Relaxed surfaces of IrReAl3 (Cmcm)

Miller indices refer to the conventional cell with roughly a = 4.4 Å, b = 14.3 Å, c = 4.4 Å. A slab's termination, or an adsorbate's site, needn't be the most stable one. Unless it was free, the lattice is the bulk crystal's, which may come from another functional.

A (010) slab (12 Al, 4 Ir and 4 Re atoms), relaxed in RPBE:
20
Lattice="4.4804 0 0 0 4.4733 0 0 0 27.4201" pbc="T T F"
Al 0 1.118 7.342
Al 2.24 3.355 7.35
Re 0 3.355 8.478
Ir 2.24 1.118 8.677
Al 0 1.118 10.134
Al 2.24 3.355 10.155
Ir 0 3.355 11.619
Re 2.24 1.118 11.664
Al 0 1.118 12.914
Al 2.24 3.355 12.982
Al 2.24 1.118 14.438
Al 0 3.355 14.506
Ir 0 1.118 15.801
Re 2.24 3.355 15.756
Al 2.24 1.118 17.266
Al 0 3.355 17.286
Ir 2.24 3.355 18.743
Re 0 1.118 18.942
Al 2.24 1.118 20.071
Al 0 3.355 20.078

A (010) slab with CO added as an adsorbate (24 Al, 1 C, 8 Ir, 1 O and 8 Re atoms), relaxed in RPBE with the first 28 atoms held:
42
Lattice="4.4804 4.4733 0 -4.4804 4.4733 0 0 0 27.4201" pbc="T T F"
Al 0 1.118 6.092
Al -2.24 3.355 6.1
Al 2.24 3.355 6.1
Al 0 5.592 6.092
Re 0 3.355 7.228
Re 0 7.828 7.228
Ir -2.24 5.592 7.427
Ir 2.24 5.592 7.427
Al 0 1.118 8.884
Al -2.24 3.355 8.905
Al 2.24 3.355 8.905
Al 0 5.592 8.884
Ir 0 3.355 10.369
Re -2.24 5.592 10.414
Re 2.24 5.592 10.414
Ir 0 7.828 10.369
Al 0 1.118 11.664
Al -2.24 3.355 11.732
Al 2.24 3.355 11.732
Al 0 5.592 11.664
Al -2.24 5.592 13.188
Al 2.24 5.592 13.188
Al 0 3.355 13.256
Al 0 7.828 13.256
Re -2.24 3.355 14.506
Re 2.24 3.355 14.506
Ir 0 1.118 14.551
Ir 0 5.592 14.551
Al 0 3.304 16.022
Al -2.28 5.592 15.997
Al 2.28 5.592 15.997
Al 0 7.878 16.022
Re 0 5.59 17.474
Ir -2.24 3.356 17.563
Ir 2.24 3.356 17.564
Re 0 1.118 18.214
Al 0 3.54 18.833
Al -2.057 5.594 18.824
Al 2.057 5.594 18.824
Al 0 7.641 18.829
C -0.002 1.122 20.108
O -0.006 1.124 21.301

A (010) slab (24 Al, 8 Ir and 8 Re atoms), relaxed in RPBE with the first 28 atoms held:
40
Lattice="4.4804 4.4733 0 -4.4804 4.4733 0 0 0 27.4201" pbc="T T F"
Al 0 1.118 6.092
Al -2.24 3.355 6.1
Al 2.24 3.355 6.1
Al 0 5.592 6.092
Re 0 3.355 7.228
Re 0 7.828 7.228
Ir -2.24 5.592 7.427
Ir 2.24 5.592 7.427
Al 0 1.118 8.884
Al -2.24 3.355 8.905
Al 2.24 3.355 8.905
Al 0 5.592 8.884
Ir 0 3.355 10.369
Re -2.24 5.592 10.414
Re 2.24 5.592 10.414
Ir 0 7.828 10.369
Al 0 1.118 11.664
Al -2.24 3.355 11.732
Al 2.24 3.355 11.732
Al 0 5.592 11.664
Al -2.24 5.592 13.188
Al 2.24 5.592 13.188
Al 0 3.355 13.256
Al 0 7.828 13.256
Re -2.24 3.355 14.506
Re 2.24 3.355 14.506
Ir 0 1.118 14.551
Ir 0 5.592 14.551
Al 0 3.355 16.036
Al -2.24 5.592 16.014
Al 2.24 5.592 16.014
Al 0 7.828 16.036
Ir -2.24 3.355 17.493
Ir 2.24 3.355 17.493
Re 0 1.118 17.696
Re 0 5.591 17.698
Al 0 3.354 18.826
Al -2.241 5.592 18.818
Al 2.241 5.591 18.818
Al 0 7.829 18.826
